Relaxed surfaces of Co6GeSi (P4/mmm)

Miller indices refer to the conventional cell with roughly a = 4.0 Å, c = 5.6 Å. A slab's termination, or an adsorbate's site, needn't be the most stable one. Unless it was free, the lattice is the bulk crystal's, which may come from another functional.

A (112) slab (42 Co, 7 Ge and 7 Si atoms, net moment 64.8 μB), relaxed in r2SCAN:
56
Lattice="5.5871 0 0 0 7.9334 0 0 0 25.9712" pbc="T T F"
Ge 0 2.041 6.838
Si 0 5.979 7.042
Co 1.401 0.014 7.054
Co 4.186 0.014 7.054
Co 2.794 2.019 7.071
Co 1.432 4.032 7.127
Co 4.155 4.032 7.127
Co 2.794 5.999 7.082
Ge 2.794 0.039 9.025
Co 0 0.053 8.952
Co 1.362 2.058 9.038
Co 4.225 2.058 9.038
Co 0 4.003 8.978
Si 2.794 4.021 9.038
Co 1.373 5.964 9.033
Co 4.214 5.964 9.033
Co 1.389 0.081 11.021
Co 4.198 0.081 11.021
Si 0 2.041 11.01
Co 2.794 2.032 10.979
Co 1.395 3.988 10.972
Co 4.192 3.988 10.972
Ge 0 6.001 11.038
Co 2.794 6.005 11.014
Co 1.407 2.017 12.947
Co 4.18 2.017 12.947
Co 0 0.064 12.986
Si 2.794 0.064 12.986
Co 0 4.031 12.986
Ge 2.794 4.031 12.986
Co 1.407 6.044 13.024
Co 4.18 6.044 13.024
Ge 0 2.06 14.933
Co 1.389 0.047 14.951
Co 4.198 0.047 14.951
Co 2.794 2.057 14.957
Co 1.395 4.074 15
Co 4.192 4.074 15
Si 0 6.021 14.962
Co 2.794 6.03 14.992
Ge 2.794 0.089 16.946
Co 1.373 2.098 16.938
Co 4.214 2.098 16.938
Si 2.794 4.041 16.934
Co 1.362 6.004 16.934
Co 4.225 6.004 16.934
Co 0 0.075 17.019
Co 0 4.059 16.993
Co 1.432 4.029 18.844
Co 4.155 4.029 18.844
Co 1.401 0.115 18.917
Co 4.186 0.115 18.917
Si 0 2.083 18.929
Co 2.794 2.063 18.889
Co 2.794 6.043 18.9
Ge 0 6.021 19.133

A (001) slab (24 Co, 4 Ge and 4 Si atoms, net moment 37.3 μB), relaxed in r2SCAN with the first 16 atoms held:
32
Lattice="5.5871 0 0 0 5.5871 0 0 0 23.8401" pbc="T T F"
Co 0 0 9.826
Si 2.794 0 9.826
Si 0 2.794 9.826
Co 2.794 2.794 9.826
Co 1.397 1.397 11.198
Co 4.19 1.397 11.198
Co 1.397 4.19 11.198
Co 4.19 4.19 11.198
Ge 0 0 12.642
Co 2.794 0 12.642
Co 0 2.794 12.642
Ge 2.794 2.794 12.642
Co 1.397 1.397 14.087
Co 4.19 1.397 14.087
Co 1.397 4.19 14.087
Co 4.19 4.19 14.087
Ge 0 0 7.013
Co 2.794 0 7.031
Co 0 2.794 7.031
Ge 2.794 2.794 7.013
Co 1.397 1.397 8.467
Co 4.19 1.397 8.467
Co 1.397 4.19 8.467
Co 4.19 4.19 8.467
Si 2.794 0 15.452
Si 0 2.794 15.452
Co 0 0 15.597
Co 2.794 2.794 15.597
Co 1.397 1.397 16.757
Co 4.19 1.397 16.757
Co 1.397 4.19 16.757
Co 4.19 4.19 16.757

A (113) slab (48 Co, 8 Ge and 8 Si atoms, net moment 74.8 μB), relaxed in r2SCAN with the first 24 atoms held:
64
Lattice="5.5871 0 0 2.7935 10.0974 0 0 0 26.066" pbc="T T F"
Co 2.794 8.602 10.906
Si 5.587 8.602 10.906
Co 1.397 0.429 11.265
Co 4.19 0.429 11.265
Ge 2.794 2.394 11.685
Co 5.587 2.394 11.685
Co 1.397 4.359 12.105
Co 4.19 4.359 12.105
Si 2.794 6.284 12.464
Co 5.587 6.284 12.464
Co 4.19 8.208 12.823
Co 6.984 8.208 12.823
Co 2.794 0.076 13.243
Ge 5.587 0.076 13.243
Co 1.397 2.041 13.663
Co 4.19 2.041 13.663
Co 2.794 3.965 14.022
Si 5.587 3.965 14.022
Co 4.19 5.889 14.381
Co 6.984 5.889 14.381
Co 2.794 7.854 14.801
Ge 5.587 7.854 14.801
Co 4.19 9.82 15.221
Co 6.984 9.82 15.221
Ge 5.587 9.487 7.016
Co 2.793 9.33 7.072
Co 1.325 1.228 7.527
Co 4.262 1.228 7.527
Si 2.794 3.101 7.8
Co 5.587 3.161 7.836
Co 4.194 5.04 8.187
Co 6.979 5.04 8.187
Ge 2.793 7.038 8.413
Co 5.587 6.997 8.529
Co 4.207 8.972 9.003
Co 6.967 8.972 9.002
Co 2.794 0.802 9.317
Si 5.587 0.822 9.392
Co 1.409 2.744 9.737
Co 4.178 2.744 9.737
Co 2.793 4.731 10.072
Ge 5.586 4.715 10.137
Co 4.164 6.683 10.53
Co 7.01 6.683 10.53
Si 2.794 1.642 15.606
Co 5.587 1.638 15.659
Co 1.368 3.574 15.943
Co 4.219 3.574 15.942
Ge 2.794 5.542 16.342
Co 5.587 5.511 16.42
Co 4.218 7.486 16.729
Co 6.956 7.486 16.729
Si 2.794 9.418 17.097
Co 5.587 9.457 17.216
Co 1.438 1.24 17.525
Co 4.149 1.24 17.525
Co 2.794 3.223 17.873
Ge 5.587 3.17 18.09
Co 4.179 5.185 18.278
Co 6.995 5.185 18.278
Co 2.793 7.139 18.623
Si 5.587 7.092 18.691
Co 4.171 8.991 18.944
Co 7.004 8.991 18.944

A (111) slab (36 Co, 6 Ge and 6 Si atoms, net moment 55.5 μB), relaxed in r2SCAN with the first 16 atoms held:
48
Lattice="5.5871 0 0 2.7935 6.2871 0 0 0 28.3939" pbc="T T F"
Co 1.397 0.714 12.015
Co 4.19 0.714 12.015
Co 2.794 5.086 12.625
Ge 5.587 5.086 12.625
Co 4.19 3.171 13.234
Co 6.984 3.171 13.234
Co 2.794 1.322 13.876
Si 5.587 1.322 13.876
Co 4.19 5.76 14.518
Co 6.984 5.76 14.518
Ge 2.794 3.845 15.127
Co 5.587 3.845 15.127
Co 1.397 1.93 15.737
Co 4.19 1.93 15.737
Si 2.794 0.081 16.379
Co 5.587 0.081 16.379
Co 4.252 3.219 7.143
Co 6.923 3.219 7.143
Ge 2.794 1.27 7.449
Co 5.587 1.366 7.696
Co 4.167 5.678 8.226
Co 7.007 5.678 8.226
Co 2.794 3.841 8.801
Si 5.587 3.842 8.926
Co 1.44 1.955 9.547
Co 4.147 1.955 9.547
Co 2.794 0.029 10.023
Ge 5.587 0.049 10.127
Co 4.191 4.421 10.75
Co 6.983 4.421 10.75
Si 2.794 2.58 11.396
Co 5.587 2.559 11.374
Co 4.181 4.515 17.01
Co 6.993 4.515 17.01
Co 2.794 2.593 17.617
Ge 5.587 2.603 17.613
Co 1.415 0.712 18.259
Co 4.172 0.712 18.259
Si 2.794 5.134 18.852
Co 5.587 5.129 18.874
Co 4.176 3.236 19.466
Co 6.999 3.236 19.466
Co 5.587 1.368 20.228
Ge 2.794 1.323 20.286
Co 4.112 5.688 20.672
Co 7.062 5.688 20.672
Si 5.587 3.974 21.179
Co 2.794 3.754 21.358
